Relaxed surfaces of Tl2Mg24Te13Se13 (R3)

Miller indices refer to the conventional cell with roughly a = 15.9 Å, c = 21.3 Å. A slab's termination, or an adsorbate's site, needn't be the most stable one. Unless it was free, the lattice is the bulk crystal's, which may come from another functional.

A (10-11) slab (24 Mg, 13 Se, 13 Te and 2 Tl atoms), relaxed in r2SCAN with the first 20 atoms held:
52
Lattice="11.6864 0 0 -0.7643 11.6614 0 0 0 26.1642" pbc="T T F"
Mg 2.654 2.382 11.058
Se 5.047 3.114 11.475
Mg 1.003 6.718 11.613
Te 3.593 7.58 11.606
Mg -0.534 10.518 11.918
Se 1.805 11.632 12.111
Mg 10.04 3.241 12.499
Te 0.957 4.086 12.509
Mg 8.719 7.112 12.914
Se 11.119 8.177 13.091
Te 10.111 0.561 13.345
Mg 6.73 11.226 13.453
Mg 6.068 3.424 13.773
Se 8.446 4.644 13.93
Mg 4.284 7.749 14.241
Te 6.907 8.658 14.404
Mg 3.597 0.005 14.519
Se 5.994 1.047 14.921
Mg 1.736 4.315 15.131
Te 4.363 5.127 15.156
Te 5.79 2.69 7.176
Mg 3.668 1.159 7.695
Te 2.913 10.11 7.859
Mg 0.508 9.162 8.514
Se 1.794 2.534 8.674
Te 0.428 6.504 8.829
Tl 4.252 5.045 8.933
Mg 11.329 1.464 9.19
Mg 9.634 5.772 9.455
Se 10.268 10.585 9.465
Mg 6.576 2.123 9.699
Te 9.235 3.076 9.822
Mg 8.017 9.466 10.049
Se 7.795 7.052 10.513
Mg 3.421 10.129 10.622
Te 6.046 11.175 10.747
Mg 0.078 8.339 15.528
Se 2.705 9.182 15.765
Tl 11.231 0.707 16.088
Te 2.161 1.741 16.23
Mg 9.411 4.665 16.356
Se 0.21 5.89 16.426
Mg 7.519 0.811 16.958
Mg 2.428 6.774 17.105
Mg 7.896 8.824 17.117
Se 9.482 2.31 17.374
Te 10.47 9.85 17.393
Mg 5.589 5.914 17.6
Mg 4.298 9.308 17.851
Te 8.141 6.254 18.201
Se 6.373 10.488 18.388
Se 3.897 7.117 19.02

A (10-11) slab (24 Mg, 13 Se, 13 Te and 2 Tl atoms), relaxed in r2SCAN with the first 19 atoms held:
52
Lattice="11.6864 0 0 -0.7643 11.6614 0 0 0 25.3011" pbc="T T F"
Mg 0.239 7.434 10.749
Te 2.829 8.296 10.743
Mg 10.388 11.234 11.055
Se 1.805 0.687 11.248
Mg 9.275 3.957 11.635
Te 0.193 4.802 11.646
Mg 7.955 7.827 12.051
Se 10.355 8.893 12.228
Te 9.347 1.276 12.482
Mg 6.73 0.28 12.59
Mg 5.304 4.14 12.91
Se 7.681 5.36 13.067
Mg 3.52 8.465 13.378
Te 6.143 9.373 13.54
Mg 2.833 0.721 13.656
Se 5.23 1.763 14.058
Mg 0.971 5.031 14.268
Te 3.599 5.843 14.293
Mg -0.373 8.848 14.643
Te 2.247 10.57 6.992
Tl 2.952 7.427 7.558
Mg -0.234 9.928 7.622
Se 1.345 3.064 7.788
Te -0.428 7.25 7.973
Mg 10.853 2.263 8.31
Se 9.539 11.372 8.607
Mg 8.81 6.488 8.653
Te 8.523 3.753 8.862
Mg 7.338 10.241 9.203
Mg 6.005 2.856 9.481
Se 7.002 7.835 9.657
Mg 2.542 10.854 9.696
Te 5.989 0.174 9.894
Mg 2.043 3.135 10.147
Se 4.342 4.243 10.589
Se 2.084 9.847 14.996
Te 1.217 2.368 15.22
Tl 10.14 1.21 15.304
Mg 8.702 5.405 15.5
Se -0.394 6.541 15.738
Mg 3.663 3.336 15.835
Mg 7.206 9.531 16.201
Mg 1.938 7.285 16.354
Te 9.853 10.404 16.455
Se 8.801 3.065 16.566
Mg 6.532 1.899 16.693
Mg 3.75 9.866 17.098
Te 7.597 7.066 17.347
Se 5.762 11.183 17.486
Mg 5.106 6.129 17.672
Te 4.794 3.447 18.212
Se 3.255 7.755 18.344

A (11-20) slab (48 Mg, 26 Se, 26 Te and 4 Tl atoms), relaxed in r2SCAN with the first 48 atoms held:
104
Lattice="11.6864 0 0 1.5286 16.9903 0 0 0 29.7622" pbc="T T F"
Mg 3.342 6.537 11.448
Mg 9.797 14.738 11.412
Se 4.846 8.61 11.464
Te 11.493 16.974 11.522
Se 7.404 15.558 11.609
Te 0.662 7.193 11.993
Mg 5.773 13.68 12.009
Mg 10.53 4.984 12.111
Te 3.184 14.41 12.748
Mg 6.638 3.839 12.769
Se 8.197 5.924 12.838
Mg 1.364 12.276 12.756
Mg 2.203 2.465 13.299
Te 4.015 4.612 13.273
Mg 9.059 11.18 13.333
Se 10.675 13.165 13.399
Se 11.489 3.363 13.901
Mg 4.794 9.608 13.882
Mg 9.919 1.287 13.978
Te 6.47 11.854 13.995
Te 7.329 1.91 14.573
Tl 12.368 8.388 14.573
Se 2.365 10.553 14.573
Tl 6.876 16.353 14.573
Te 9.734 9.227 15.241
Mg 3.108 15.753 15.189
Se 2.777 0.977 15.272
Mg 8.09 6.883 15.251
Mg 4.192 5.831 15.725
Se 5.692 7.917 15.671
Te 12.192 16.352 15.838
Mg 10.6 14.078 15.915
Mg 11.456 4.264 16.359
Te 1.575 6.483 16.486
Mg 6.614 13.026 16.523
Se 8.359 14.815 16.839
Mg 7.452 3.205 16.973
Se 9.117 5.208 16.982
Te 3.975 13.795 16.977
Mg 2.31 11.54 17.082
Te 4.83 3.899 17.576
Mg 3.02 1.794 17.658
Se 11.603 12.41 17.701
Mg 9.951 10.442 17.757
Mg 5.618 8.863 18.136
Mg 10.762 0.721 18.227
Se 0.653 2.748 18.337
Te 7.323 11.05 18.295
Te 9.161 0.815 6.94
Se 3.904 9.334 7.236
Mg 2.293 7.61 7.56
Te 11.298 8.02 7.577
Se 6.485 16.487 7.727
Mg 8.973 16.014 7.837
Te 2.28 15.266 8.15
Mg 4.909 14.648 8.208
Mg 9.809 5.979 8.539
Se 7.409 6.654 8.646
Mg 5.895 4.729 8.876
Te 3.175 5.261 8.873
Mg 12.504 13.176 8.987
Se 9.975 13.739 8.983
Mg 9.196 1.728 9.424
Mg 8.274 11.94 9.422
Mg 3.873 10.154 9.518
Te 5.622 12.36 9.523
Mg 1.489 3.254 9.664
Se 10.721 3.916 9.775
Mg 4.868 0.405 10.1
Mg 11.583 9.18 10.058
Te 6.631 2.574 10.299
Se 1.512 11.168 10.406
Mg 2.361 16.24 10.749
Se 2.452 1.307 10.944
Te 9.023 9.813 10.931
Mg 7.233 7.606 10.998
Se 3.18 9.732 18.726
Te 8.188 1.319 18.959
Mg 1.609 7.645 19.093
Mg 8.169 15.959 19.077
Se 4.211 0.045 19.243
Mg 8.909 6.255 19.376
Mg 4.166 15.047 19.504
Te 10.696 8.488 19.564
Se 6.488 7.081 19.794
Mg 10.943 13.264 20.034
Mg 4.804 5.143 20.145
Te 1.841 16.437 20.543
Mg 2.917 11.381 20.626
Mg 0.386 3.837 20.656
Mg 7.417 12.257 20.934
Se 8.921 14.364 20.917
Te 2.277 5.859 21.031
Mg 7.947 3.043 21.059
Mg 3.781 1.573 21.206
Se 9.738 4.754 21.283
Te 4.74 13.186 21.503
Mg 10.519 10.169 21.737
Se 12.378 11.955 21.696
Se 1.274 1.456 21.882
Te 5.529 3.358 22.243
Tl 7.37 7.357 22.721
Te 8.169 10.466 22.912
Tl 2.16 14.341 23.191

A (10-14) slab (72 Mg, 39 Se, 39 Te and 6 Tl atoms), relaxed in r2SCAN with the first 67 atoms held:
156
Lattice="15.9775 0 0 0 19.7953 0 0 0 29.5205" pbc="T T F"
Mg 2.565 1.88 11.904
Se 12.213 8.923 11.93
Te 12.256 18.622 11.885
Mg 14.192 10.677 11.95
Te 7.989 17.674 12.215
Mg 14.028 0.887 12.29
Se 7.989 7.844 12.389
Mg 9.806 9.836 12.414
Mg 9.793 19.684 12.612
Te 3.637 16.767 12.673
Se 15.279 6.312 12.845
Se 3.705 6.799 12.785
Mg 5.48 8.72 12.848
Te 15.31 15.821 13.019
Mg 5.589 18.722 12.985
Mg 1.274 7.884 13.115
Mg 1.24 17.843 13.442
Se 11.098 4.904 13.522
Mg 12.893 6.889 13.472
Te 11.041 14.668 13.489
Te 6.724 13.776 13.77
Mg 12.794 16.752 13.828
Se 6.891 3.875 13.893
Mg 8.681 5.787 13.989
Mg 8.584 15.81 14.118
Tl 0 3.608 14.223
Te 2.58 12.733 14.219
Se 2.964 2.655 14.267
Mg 4.426 4.724 14.314
Te 14.065 11.656 14.638
Mg 4.336 14.892 14.551
Se 13.712 1.527 14.706
Tl 0 13.749 14.849
Se 9.724 0.878 15.02
Mg 11.542 2.78 15.1
Te 9.814 10.735 15.072
Mg 7.311 1.756 15.42
Te 5.585 9.801 15.435
Mg 11.612 12.797 15.404
Se 5.581 19.587 15.442
Mg 7.373 11.926 15.695
Te 1.3 8.797 15.772
Se 1.174 18.718 15.848
Mg 3.162 0.724 15.9
Te 12.975 7.767 16.106
Mg 3.126 10.795 16.183
Se 12.85 17.594 16.256
Mg 14.636 19.54 16.251
Mg 14.826 9.753 16.55
Se 8.662 16.786 16.531
Mg 10.451 18.67 16.54
Te 8.567 6.854 16.581
Te 4.267 5.726 16.9
Mg 10.553 8.779 16.919
Se 4.225 15.822 16.945
Mg 6.204 17.576 16.966
Te 0 4.778 17.23
Mg 6.039 7.786 17.305
Se 0 14.743 17.404
Mg 1.817 16.736 17.429
Mg 1.804 6.788 17.627
Te 11.626 3.871 17.688
Se 11.694 13.698 17.8
Se 7.29 13.212 17.86
Mg 13.469 15.619 17.864
Te 7.321 2.925 18.034
Mg 13.578 5.826 18.001
Te 0.013 11.435 7.062
Te 11.564 9.941 7.423
Se 15.629 0.344 7.536
Se 11.486 19.047 7.733
Te 7.312 8.907 7.851
Mg 0.426 13.929 7.985
Se 7.347 18.316 8.017
Mg 13.559 11.518 8.217
Te 2.963 7.912 8.308
Mg 13.311 0.784 8.373
Se 3.025 17.418 8.412
Te 14.714 7.153 8.482
Mg 9.303 10.541 8.686
Se 14.887 16.091 8.701
Mg 9.323 19.731 8.786
Mg 0.585 9.175 8.93
Mg 0.599 18.161 8.867
Mg 5.026 18.814 8.975
Te 10.573 5.873 9.067
Mg 4.963 9.474 9.08
Se 10.464 15.306 9.113
Mg 12.271 17.171 9.281
Mg 0.183 1.937 9.356
Mg 12.299 8.063 9.416
Te 6.026 4.806 9.475
Se 5.989 14.48 9.497
Tl 7.994 16.224 9.578
Tl 8.001 6.813 9.752
Te 1.82 3.935 10.141
Mg 3.664 15.611 10.074
Se 1.787 13.798 10.156
Te 13.576 2.884 10.297
Mg 3.683 6.094 10.257
Mg 15.395 5.429 10.472
Se 13.446 12.695 10.509
Te 9.257 1.894 10.741
Mg 15.284 14.504 10.672
Se 9.101 11.791 10.872
Mg 10.993 13.573 10.917
Te 4.995 0.849 11.037
Mg 11.044 4.059 11.074
Mg 6.664 12.691 11.213
Se 4.876 10.777 11.267
Mg 6.771 3.023 11.444
Se 0.636 9.903 11.494
Mg 2.438 11.697 11.525
Te 0.573 19.686 11.486
Mg 9.289 14.785 18.16
Te 3.054 1.811 18.514
Mg 9.171 4.909 18.469
Se 3.045 11.857 18.497
Mg 4.913 13.791 18.546
Te 14.723 0.884 18.813
Mg 4.931 3.878 18.874
Se 14.726 10.827 18.851
Mg 0.598 12.655 19.043
Mg 0.596 2.946 19.228
Se 10.499 9.77 19.232
Te 10.447 19.7 19.163
Mg 12.222 11.657 19.541
Se 6.017 8.926 19.644
Mg 3.634 9.629 19.609
Te 6.386 18.638 19.609
Mg 12.249 1.999 19.715
Mg 3.832 19.358 19.744
Se 1.73 7.948 20.029
Mg 15.218 8.659 20.043
Te 1.841 17.522 20.181
Mg 15.245 18.472 20.192
Se 13.455 6.881 20.421
Mg 10.911 7.577 20.369
Tl 8.159 11.555 20.44
Mg 10.884 17.386 20.424
Te 13.501 16.448 20.59
Mg 6.655 6.682 20.655
Mg 6.794 16.21 20.737
Tl 8.173 1.539 20.771
Se 9.062 5.946 20.819
Te 9.312 15.274 20.926
Mg 2.442 5.653 21.046
Se 4.846 4.994 21.173
Te 5.035 14.232 21.308
Mg 2.495 15.067 21.287
Se 0.635 4.024 21.533
Mg 14.127 4.532 21.481
Te 0.646 13.202 21.756
Mg 13.982 13.902 21.764
Se 12.369 2.957 21.961
Te 12.105 12.145 22.179

A (01-12) slab (48 Mg, 26 Se, 26 Te and 4 Tl atoms), relaxed in r2SCAN with the first 51 atoms held:
104
Lattice="11.6864 0 0 0 15.9775 0 0 0 31.0364" pbc="T T F"
Mg 1.92 13.515 11.463
Se 3.334 2.408 11.687
Mg 7.442 5.424 11.663
Te 9.24 10.393 11.779
Mg 2.615 9.33 12.061
Mg 8.259 1.152 12.31
Te 10.031 6.163 12.394
Se 4.254 14.242 12.402
Mg 3.418 4.827 12.722
Se 4.856 10.255 12.798
Te 10.876 1.913 12.962
Mg 9.109 12.852 13.016
Mg 4.361 0.677 13.361
Se 5.811 5.024 13.541
Mg 10.107 8.604 13.736
Te 0.102 13.397 13.672
Mg 5.16 12.425 14.076
Mg 10.804 4.366 14.335
Tl 6.339 7.989 14.336
Te 1.023 9.253 14.336
Se 6.758 1.098 14.396
Tl 0.083 0 14.867
Te 1.722 4.937 14.958
Se 7.605 12.868 15.089
Mg 6.832 3.563 15.341
Te 2.717 0.668 15.706
Mg 0.925 11.642 15.695
Se 8.909 8.687 15.951
Mg 7.657 15.286 16.086
Se 9.21 4.284 16.337
Mg 1.767 7.393 16.26
Te 3.499 12.341 16.34
Mg 8.666 11.073 16.768
Mg 2.5 3.184 16.92
Te 4.357 7.989 16.884
Se 10.086 0 17.031
Mg 9.483 6.715 17.439
Te 5.127 3.722 17.528
Se 11.034 11.753 17.721
Mg 3.391 14.738 17.659
Mg 10.141 2.509 18.019
Mg 4.234 10.389 18.179
Se 0.197 7.316 18.337
Te 5.98 15.399 18.333
Mg 5.048 6.184 18.812
Mg 11.087 14.16 18.754
Se 0.848 3.127 18.888
Te 6.856 10.991 18.873
Mg 0.23 9.774 19.238
Mg 5.837 1.949 19.504
Te 7.671 6.689 19.585
Se 11.555 1.191 7.011
Te 2.881 8.916 7.147
Se 11.61 12.798 7.549
Mg 1.509 3.046 7.611
Te 3.932 4.286 7.603
Mg 1.272 15.102 7.924
Mg 0.606 10.329 8.31
Te 4.08 15.771 8.294
Se 11.087 8.019 8.539
Mg 9.997 2.374 8.662
Mg 3.82 6.839 8.797
Mg 3.795 10.828 8.775
Te 6.272 11.805 8.785
Mg 4.734 2.307 9.383
Mg 10.368 13.836 9.43
Se 0.125 3.86 9.63
Te 6.516 7.426 9.927
Mg 9.095 8.299 9.9
Mg 5.505 14.131 10.063
Te 7.589 2.859 10.156
Mg 0.318 6.391 10.252
Se 0.538 15.334 10.399
Se 1.862 11.172 10.467
Mg 1.055 1.796 10.873
Mg 6.528 10.114 10.937
Te 8.218 14.626 11.045
Se 2.664 6.839 11.19
Se 1.723 14.947 19.563
Mg 0.783 5.478 20.087
Mg 6.68 13.543 20.122
Te 8.487 2.418 20.28
Se 2.722 10.566 20.36
Mg 1.865 1.395 20.641
Se 3.295 6.07 20.76
Mg 7.761 9.136 20.835
Te 9.28 14.075 20.904
Mg 2.717 13.387 21.347
Mg 3.82 8.415 21.383
Se 4.243 1.997 21.501
Mg 5.167 11.163 21.487
Mg 8.496 4.905 21.611
Mg 9.91 0.606 21.706
Te 10.433 9.702 21.683
Mg 4.696 4.409 22.059
Se 5.112 13.532 22.1
Mg 10.794 12.322 22.312
Te 11.133 5.06 22.469
Se 5.879 9.087 22.611
Te 0.51 0.758 23.126
Tl 6.794 1.796 23.367
Se 6.72 4.701 23.439
Te 1.045 13.825 23.566
Tl 9.9 7.381 24.053
